Relaxed structures from a DFT study of these cases:
- solid Al2(NEt2)2(tBu)Cl3; molecular crystal, 4 formula units per primitive cell, hypothetical packing copied from the Ga analogue
- gaseous Al2(NEt2)2(tBu)Cl3; 4 formula units per primitive cell, hypothetical packing copied from the Ga analogue

They can include metastable forms, forms that only their symmetry keeps from distorting, and reference structures, such as a clean host or a free molecule. Many lattices were held, and may come from another functional.

The crystal (Al2C12H29N2Cl3), relaxed in rev-vdW-DF2 with the lattice free:
{"group": "P2_1/c", "cell": {"a": 9.512, "b": 11.998, "c": 16.301, "beta": 94.58}, "sites": [["Al", "4e", 0.2079, 0.5641, 0.8053], ["Al", "4e", 0.3563, 0.6339, 0.6751], ["C", "4e", 0.0342, 0.096, 0.3776], ["C", "4e", 0.0562, 0.5903, 0.6403], ["C", "4e", 0.0771, 0.0263, 0.8435], ["C", "4e", 0.1916, 0.0648, 0.3815], ["C", "4e", 0.1997, 0.1011, 0.0692], ["C", "4e", 0.2092, 0.077, 0.1614], ["C", "4e", 0.2344, 0.0233, 0.4693], ["C", "4e", 0.2762, 0.1706, 0.366], ["C", "4e", 0.3402, 0.0997, 0.6864], ["C", "4e", 0.4153, 0.7471, 0.8324], ["C", "4e", 0.4236, 0.7456, 0.926], ["C", "4e", 0.4882, 0.055, 0.6779], ["Cl", "4e", 0.0639, 0.6973, 0.8329], ["Cl", "4e", 0.3065, 0.703, 0.1301], ["Cl", "4e", 0.4847, 0.053, 0.8889], ["H", "4e", 0.0045, 0.6311, 0.1827], ["H", "4e", 0.0167, 0.1602, 0.4247], ["H", "4e", 0.0331, 0.5242, 0.1097], ["H", "4e", 0.0469, 0.6769, 0.661], ["H", "4e", 0.0689, 0.594, 0.5735], ["H", "4e", 0.0786, 0.5592, 0.3683], ["H", "4e", 0.0903, 0.0212, 0.7771], ["H", "4e", 0.0916, 0.0904, 0.0409], ["H", "4e", 0.1312, 0.1285, 0.1907], ["H", "4e", 0.1697, 0.0704, 0.8725], ["H", "4e", 0.1768, 0.5525, 0.9852], ["H", "4e", 0.2097, 0.0885, 0.5143], ["H", "4e", 0.2293, 0.1886, 0.0593], ["H", "4e", 0.2431, 0.2097, 0.3063], ["H", "4e", 0.2585, 0.2335, 0.4141], ["H", "4e", 0.2635, 0.0324, 0.6724], ["H", "4e", 0.2716, 0.0482, 0.0366], ["H", "4e", 0.3129, 0.1683, 0.6433], ["H", "4e", 0.314, 0.1023, 0.1892], ["H", "4e", 0.3264, 0.7002, 0.3087], ["H", "4e", 0.3266, 0.7114, 0.9488], ["H", "4e", 0.3276, 0.1289, 0.7494], ["H", "4e", 0.3484, 0.0053, 0.4795], ["H", "4e", 0.391, 0.1563, 0.3687], ["H", "4e", 0.4362, 0.6687, 0.4495], ["H", "4e", 0.4864, 0.1969, 0.5465], ["H", "4e", 0.4887, 0.215, 0.1894], ["H", "4e", 0.497, 0.0223, 0.2857], ["H", "4e", 0.4992, 0.0311, 0.6133], ["N", "4e", 0.1886, 0.5435, 0.6835], ["N", "4e", 0.3947, 0.634, 0.7937]]}

A free molecule (2 Al, 12 C, 3 Cl, 29 H and 2 N atoms), relaxed in rev-vdW-DF2:
48
pbc="F F F"
H -1.622 -3.864 -2.116
H -1.736 -2.093 -2.147
H -2.569 -3.026 -0.871
H -2.112 -3.635 1.378
H -2.523 -2.566 2.733
H -0.852 -3.139 2.545
H 2.149 1.911 -1.932
H 3.918 1.846 -1.811
H 2.986 2.698 -0.564
H 2.97 0.8 2.756
H 2.336 2.441 3.001
H 3.488 2.135 1.687
H -1.245 2.389 1.135
H -2.484 1.112 1.067
H -2.776 2.678 0.286
H -1.622 3.378 -1.773
H -0.027 3.13 -1.028
H -0.418 2.345 -2.581
H -3.328 1.62 -1.867
H -3.07 -0.005 -1.196
H -2.216 0.492 -2.68
H -0.311 -3.799 0.002
H 0.492 -2.914 -1.296
H -2.351 -1.278 0.589
H -1.241 -0.714 1.844
H 2.993 -0.336 -1.158
H 3.782 0.419 0.228
H 1.17 2.35 0.783
H 0.575 1.157 1.944
Cl 2.892 -2.827 0.386
Cl 1.267 -1.403 3.236
Cl 0.694 -0.526 -2.751
C -1.656 -2.966 -1.481
C -1.742 -2.803 1.994
C 2.987 1.818 -1.225
C 2.636 1.709 2.236
C -1.999 1.914 0.488
C -0.827 2.626 -1.597
C -2.561 0.839 -1.692
C -0.388 -2.904 -0.638
C -1.451 -1.556 1.165
C 2.92 0.505 -0.455
C 1.446 1.429 1.324
C -1.411 1.414 -0.841
N -0.283 -1.678 0.225
N 1.654 0.318 0.332
Al 1.441 -1.458 1.109
Al 0.023 0.019 -0.772
